Relaxed structures: Fr2GeP2

One point defect at a time was put into Fr2GeP2: P vacancy; Ge-on-P antisite; Ge interstitial. The perfect cell has 30 atoms. Its lattice was held, and the atoms relaxed.

Fr2GeP2 (Ibam), relaxed in PBEsol:
{"group": "Ibam", "cell": {"a": 7.525, "b": 14.416, "c": 6.377}, "sites": [["Fr", "8j", 0.1699, 0.1477, 0.5], ["Ge", "4b", 0, 0.5, 0.25], ["P", "8j", 0.1571, 0.4107, 0.5]]}

Fr2GeP2 (Ibam), relaxed in r2SCAN:
{"group": "Ibam", "cell": {"a": 7.709, "b": 14.669, "c": 6.432}, "sites": [["Fr", "8j", 0.1694, 0.1481, 0.5], ["Ge", "4b", 0, 0.5, 0.25], ["P", "8j", 0.1529, 0.4129, 0.5]]}

Fr2GeP2 (Ibam), relaxed in r2SCAN+D3(BJ)-ATM:
{"group": "Ibam", "cell": {"a": 7.609, "b": 14.548, "c": 6.408}, "sites": [["Fr", "8j", 0.1667, 0.1491, 0.5], ["Ge", "4b", 0, 0.5, 0.25], ["P", "8j", 0.1551, 0.4124, 0.5]]}

A neutral P vacancy in Fr2GeP2 (Ibam), 30-atom cell, spin-polarized, relaxed in HSE06:
29
Lattice="3.8729 7.3122 3.212 3.8729 -7.3122 3.212 7.7458 0 -12.8479" pbc="T T T"
Ge 7.942 0.197 -11.215
Fr 10.224 -2.154 -9.674
Ge 7.753 -0.133 -7.922
P 14.225 1.264 -6.463
P 10.551 6.055 -6.454
Fr 9.113 -5.297 -6.422
Fr 13.05 -2.055 -6.366
P 6.55 1.209 -6.392
Fr 10.292 2.119 -6.377
P 8.894 -1.423 -6.329
Ge 7.761 -0.035 -4.789
Fr 6.406 -5.157 -3.203
Fr 10.285 -2.19 -3.157
P 6.552 -1.272 -3.192
P 8.962 1.243 -3.212
Fr 5.225 2.157 -3.217
Fr 9.047 5.102 -3.166
Ge 7.747 0.002 -1.604
P 1.13 -1.278 -0.07
Fr 2.522 2.181 -0.136
P 4.998 -6.006 -0.03
Fr 5.153 -2.109 -0.025
P 8.903 -1.271 0.004
P 6.569 1.303 -0.032
Fr 6.369 5.209 -0.011
Ge 7.708 0.012 1.587
P 6.494 -1.238 3.173
Fr 5.295 2.241 3.173
Ge 7.692 0.018 4.799

A neutral P vacancy in Fr2GeP2 (Ibam), 30-atom cell, spin-polarized, relaxed in PBEsol:
29
Lattice="3.7627 7.2082 3.1883 3.7627 -7.2082 3.1883 7.5255 0 -12.7533" pbc="T T T"
Ge 7.658 0.108 -11.088
Fr 9.945 -2.152 -9.578
Ge 7.575 -0.047 -7.968
Fr 8.826 -5.184 -6.355
P 6.331 1.247 -6.375
P 13.79 1.256 -6.383
P 10.139 5.905 -6.394
Fr 12.617 -2.068 -6.329
P 8.701 -1.373 -6.332
Fr 10.017 2.127 -6.299
Ge 7.549 -0.005 -4.788
Fr 6.245 -5.068 -3.187
P 6.336 -1.268 -3.193
P 8.736 1.276 -3.19
Fr 5.063 2.146 -3.207
Fr 8.81 5.064 -3.183
Fr 10.01 -2.154 -3.146
Ge 7.524 0.01 -1.599
Fr 2.465 2.139 -0.103
P 4.903 -5.901 -0.008
Fr 5.015 -2.108 -0.027
P 1.148 -1.313 -0.037
P 8.694 -1.274 0.001
P 6.333 1.306 -0.017
Fr 6.233 5.109 -0.029
Ge 7.497 0.008 1.586
P 6.292 -1.261 3.178
Fr 5.111 2.18 3.171
Ge 7.495 0.008 4.794

A neutral P vacancy in Fr2GeP2 (Ibam), 30-atom cell, spin-polarized, relaxed in r2SCAN:
29
Lattice="3.8546 7.3347 3.2159 3.8546 -7.3347 3.2159 7.7093 0 -12.8634" pbc="T T T"
Ge 7.899 0.188 -11.225
Fr 10.204 -2.179 -9.682
Ge 7.717 -0.117 -7.941
P 14.15 1.261 -6.471
P 10.484 6.08 -6.456
Fr 9.05 -5.279 -6.428
Fr 12.95 -2.102 -6.383
P 6.508 1.218 -6.4
Fr 10.262 2.152 -6.394
P 8.867 -1.409 -6.343
Ge 7.728 -0.025 -4.795
Fr 6.398 -5.153 -3.209
Fr 10.263 -2.208 -3.162
P 6.518 -1.271 -3.201
P 8.926 1.252 -3.213
Fr 5.176 2.185 -3.221
Fr 8.989 5.108 -3.179
Ge 7.71 0.002 -1.607
P 1.137 -1.285 -0.065
Fr 2.532 2.201 -0.119
P 4.986 -6.033 -0.029
Fr 5.112 -2.145 -0.024
P 8.869 -1.275 0.001
P 6.528 1.299 -0.029
Fr 6.369 5.199 -0.015
Ge 7.675 0.008 1.59
P 6.462 -1.247 3.18
Fr 5.226 2.249 3.178
Ge 7.661 0.014 4.81

A neutral P vacancy in Fr2GeP2 (Ibam), 30-atom cell, spin-polarized, relaxed in r2SCAN+D3(BJ)-ATM:
29
Lattice="3.8046 7.274 3.2039 3.8046 -7.274 3.2039 7.6091 0 -12.8158" pbc="T T T"
Ge 7.795 0.189 -11.169
Fr 10.096 -2.165 -9.644
Ge 7.615 -0.113 -7.924
Fr 8.915 -5.215 -6.407
Fr 12.771 -2.12 -6.359
P 6.407 1.216 -6.38
P 13.946 1.253 -6.442
Fr 10.143 2.147 -6.38
P 10.325 6.017 -6.433
P 8.772 -1.399 -6.325
Ge 7.63 -0.021 -4.78
Fr 6.339 -5.096 -3.199
Fr 10.154 -2.2 -3.15
P 6.419 -1.266 -3.192
P 8.829 1.25 -3.204
Fr 5.086 2.179 -3.21
Fr 8.853 5.053 -3.164
Ge 7.612 0.005 -1.602
P 1.144 -1.278 -0.058
Fr 2.518 2.198 -0.115
P 4.936 -5.972 -0.025
Fr 5.032 -2.142 -0.026
P 8.774 -1.269 0.001
P 6.425 1.3 -0.029
Fr 6.305 5.142 -0.012
Ge 7.577 0.011 1.585
P 6.364 -1.244 3.172
Fr 5.121 2.228 3.167
Ge 7.564 0.015 4.799

A neutral Ge-on-P antisite in Fr2GeP2 (Ibam), 30-atom cell, spin-polarized, relaxed in HSE06:
30
Lattice="3.8729 7.3122 3.212 3.8729 -7.3122 3.212 7.7458 0 -12.8479" pbc="T T T"
Ge 7.775 0.007 -11.273
Fr 10.251 -2.219 -9.631
Ge 9.075 1.384 -9.623
Ge 7.768 -0.029 -7.996
Fr 9.035 -5.238 -6.385
Fr 12.93 -2.03 -6.423
P 8.897 -1.339 -6.388
P 6.553 1.229 -6.4
P 14.318 1.293 -6.436
P 10.467 6.041 -6.434
Fr 10.289 2.152 -6.332
Ge 7.736 -0.04 -4.796
Fr 6.386 -5.173 -3.2
Fr 10.272 -2.188 -3.196
P 6.551 -1.298 -3.19
P 8.926 1.238 -3.203
Fr 5.23 2.14 -3.231
Fr 9.084 5.148 -3.215
Ge 7.736 -0.019 -1.597
Fr 2.571 2.178 -0.098
P 5.046 -6.03 -0.024
Fr 5.18 -2.124 0.002
P 1.173 -1.266 -0.045
P 8.904 -1.294 0.009
P 6.564 1.286 -0.015
Fr 6.401 5.18 -0.02
Ge 7.726 0.005 1.595
P 6.535 -1.248 3.201
Fr 5.263 2.234 3.192
Ge 7.736 0.018 4.792

A neutral Ge-on-P antisite in Fr2GeP2 (Ibam), 30-atom cell, spin-polarized, relaxed in PBEsol:
30
Lattice="3.7627 7.2082 3.1883 3.7627 -7.2082 3.1883 7.5255 0 -12.7533" pbc="T T T"
Ge 7.55 0.007 -11.178
Fr 9.985 -2.187 -9.56
Ge 8.846 1.39 -9.55
Ge 7.541 -0.027 -7.948
Fr 12.54 -2.02 -6.378
P 6.318 1.24 -6.354
P 13.867 1.3 -6.389
P 10.11 5.921 -6.387
Fr 8.767 -5.137 -6.346
P 8.68 -1.346 -6.344
Fr 10.017 2.134 -6.285
Ge 7.512 -0.039 -4.764
Fr 6.236 -5.087 -3.184
Fr 10.006 -2.168 -3.174
P 6.32 -1.306 -3.166
P 8.709 1.251 -3.181
Fr 5.054 2.126 -3.202
Fr 8.801 5.056 -3.191
Ge 7.516 -0.017 -1.588
Fr 2.515 2.161 -0.091
P 4.954 -5.922 -0.023
Fr 5.016 -2.116 0.003
P 1.18 -1.275 -0.04
P 8.692 -1.301 0.007
P 6.341 1.292 -0.013
Fr 6.243 5.086 -0.017
Ge 7.511 0.004 1.586
P 6.311 -1.257 3.177
Fr 5.106 2.22 3.171
Ge 7.52 0.016 4.76

A neutral Ge-on-P antisite in Fr2GeP2 (Ibam), 30-atom cell, spin-polarized, relaxed in r2SCAN:
30
Lattice="3.8546 7.3347 3.2159 3.8546 -7.3347 3.2159 7.7093 0 -12.8634" pbc="T T T"
Ge 7.733 0.007 -11.284
Fr 10.233 -2.23 -9.644
Ge 9.029 1.379 -9.634
Ge 7.724 -0.027 -8.008
Fr 8.979 -5.222 -6.399
Fr 12.842 -2.061 -6.433
P 8.862 -1.338 -6.398
P 6.506 1.233 -6.407
P 14.237 1.295 -6.446
P 10.396 6.059 -6.442
Fr 10.268 2.178 -6.339
Ge 7.696 -0.038 -4.803
Fr 6.392 -5.171 -3.211
Fr 10.255 -2.21 -3.2
P 6.509 -1.298 -3.194
P 8.89 1.241 -3.207
Fr 5.174 2.168 -3.231
Fr 9.012 5.14 -3.217
Ge 7.699 -0.018 -1.601
Fr 2.582 2.203 -0.094
P 5.038 -6.057 -0.024
Fr 5.134 -2.159 0.002
P 1.176 -1.269 -0.041
P 8.871 -1.292 0.007
P 6.528 1.282 -0.013
Fr 6.399 5.169 -0.017
Ge 7.694 0.003 1.599
P 6.498 -1.249 3.204
Fr 5.222 2.263 3.197
Ge 7.702 0.017 4.8

A neutral Ge-on-P antisite in Fr2GeP2 (Ibam), 30-atom cell, spin-polarized, relaxed in r2SCAN+D3(BJ)-ATM:
30
Lattice="3.8046 7.274 3.2039 3.8046 -7.274 3.2039 7.6091 0 -12.8158" pbc="T T T"
Ge 7.631 0.008 -11.241
Fr 10.118 -2.219 -9.61
Ge 8.924 1.376 -9.597
Ge 7.622 -0.029 -7.979
Fr 8.847 -5.165 -6.375
Fr 12.651 -2.054 -6.41
P 8.762 -1.337 -6.375
P 6.404 1.228 -6.383
P 14.038 1.293 -6.422
P 10.243 6 -6.419
Fr 10.155 2.173 -6.322
Ge 7.596 -0.04 -4.786
Fr 6.328 -5.114 -3.199
Fr 10.14 -2.209 -3.188
P 6.408 -1.296 -3.182
P 8.792 1.235 -3.195
Fr 5.088 2.164 -3.221
Fr 8.874 5.08 -3.206
Ge 7.599 -0.02 -1.595
Fr 2.57 2.202 -0.086
P 4.992 -5.999 -0.024
Fr 5.047 -2.156 0.004
P 1.179 -1.261 -0.041
P 8.772 -1.291 0.008
P 6.427 1.278 -0.013
Fr 6.335 5.112 -0.017
Ge 7.594 0.003 1.594
P 6.394 -1.244 3.194
Fr 5.141 2.263 3.186
Ge 7.603 0.019 4.782

A neutral Ge interstitial in Fr2GeP2 (Ibam), 30-atom cell, relaxed in HSE06:
{"group": "C2", "cell": {"a": 10.063, "b": 14.624, "c": 15.002, "beta": 98.59}, "sites": [["Fr", "4c", 0.0102, 0.9215, 0.6577], ["Fr", "4c", 0.0483, 0.1146, 0.1446], ["Fr", "4c", 0.1259, 0.3906, 0.6963], ["Fr", "4c", 0.1554, 0.6106, 0.1915], ["Fr", "4c", 0.2041, 0.4029, 0.9868], ["Fr", "4c", 0.231, 0.5638, 0.4623], ["Ge", "2a", 0, 0.7533, 0], ["Ge", "2b", 0, 0.2644, 0.5], ["Ge", "2b", 0, 0.7232, 0.5], ["Ge", "4c", 0.1434, 0.7539, 0.8233], ["Ge", "4c", 0.2102, 0.2486, 0.3512], ["P", "4c", 0.0149, 0.1682, 0.3719], ["P", "4c", 0.0331, 0.8416, 0.1321], ["P", "4c", 0.1031, 0.6669, 0.6873], ["P", "4c", 0.1783, 0.3409, 0.2183], ["P", "4c", 0.1784, 0.6674, 0.959], ["P", "4c", 0.2104, 0.813, 0.5074]]}

A neutral Ge interstitial in Fr2GeP2 (Ibam), 30-atom cell, relaxed in PBEsol:
{"group": "C2", "cell": {"a": 9.864, "b": 14.416, "c": 14.808, "beta": 99.73}, "sites": [["Fr", "4c", 0.0143, 0.922, 0.6582], ["Fr", "4c", 0.0447, 0.1126, 0.1429], ["Fr", "4c", 0.1266, 0.3936, 0.6952], ["Fr", "4c", 0.1554, 0.6091, 0.1923], ["Fr", "4c", 0.2004, 0.4015, 0.9835], ["Fr", "4c", 0.2316, 0.5647, 0.4627], ["Ge", "2a", 0, 0.7523, 0], ["Ge", "2b", 0, 0.2633, 0.5], ["Ge", "2b", 0, 0.7264, 0.5], ["Ge", "4c", 0.1452, 0.7535, 0.8232], ["Ge", "4c", 0.204, 0.2485, 0.3498], ["P", "4c", 0.0048, 0.1667, 0.3675], ["P", "4c", 0.0349, 0.8434, 0.1336], ["P", "4c", 0.0967, 0.6686, 0.6802], ["P", "4c", 0.1696, 0.3413, 0.2138], ["P", "4c", 0.1826, 0.6642, 0.9608], ["P", "4c", 0.2207, 0.8142, 0.5045]]}

A neutral Ge interstitial in Fr2GeP2 (Ibam), 30-atom cell, relaxed in r2SCAN:
{"group": "C2", "cell": {"a": 10.04, "b": 14.669, "c": 14.997, "beta": 98.9}, "sites": [["Fr", "4c", 0.0111, 0.9227, 0.6576], ["Fr", "4c", 0.0456, 0.113, 0.1434], ["Fr", "4c", 0.1267, 0.3927, 0.6958], ["Fr", "4c", 0.1568, 0.6093, 0.1923], ["Fr", "4c", 0.2011, 0.4028, 0.9848], ["Fr", "4c", 0.2301, 0.5638, 0.4623], ["Ge", "2a", 0, 0.7527, 0], ["Ge", "2b", 0, 0.2639, 0.5], ["Ge", "2b", 0, 0.7249, 0.5], ["Ge", "4c", 0.1444, 0.7537, 0.8237], ["Ge", "4c", 0.2078, 0.2487, 0.3505], ["P", "4c", 0.0119, 0.1688, 0.3707], ["P", "4c", 0.0329, 0.8413, 0.1324], ["P", "4c", 0.1021, 0.668, 0.6855], ["P", "4c", 0.1755, 0.3401, 0.2165], ["P", "4c", 0.1792, 0.6666, 0.9595], ["P", "4c", 0.2135, 0.8129, 0.507]]}

A neutral Ge interstitial in Fr2GeP2 (Ibam), 30-atom cell, relaxed in r2SCAN+D3(BJ)-ATM:
{"group": "C2", "cell": {"a": 9.948, "b": 14.548, "c": 14.904, "beta": 99.4}, "sites": [["Fr", "4c", 0.0115, 0.9236, 0.6579], ["Fr", "4c", 0.0434, 0.1114, 0.1423], ["Fr", "4c", 0.1273, 0.3946, 0.6958], ["Fr", "4c", 0.1577, 0.6083, 0.1931], ["Fr", "4c", 0.1982, 0.4033, 0.9826], ["Fr", "4c", 0.2292, 0.5626, 0.4625], ["Ge", "2a", 0, 0.7526, 0], ["Ge", "2b", 0, 0.2644, 0.5], ["Ge", "2b", 0, 0.7248, 0.5], ["Ge", "4c", 0.1458, 0.7536, 0.8242], ["Ge", "4c", 0.2054, 0.2486, 0.3496], ["P", "4c", 0.0081, 0.1691, 0.3694], ["P", "4c", 0.0332, 0.8418, 0.1329], ["P", "4c", 0.1024, 0.6675, 0.6851], ["P", "4c", 0.1721, 0.3406, 0.2146], ["P", "4c", 0.1812, 0.666, 0.9609], ["P", "4c", 0.2152, 0.8131, 0.5068]]}
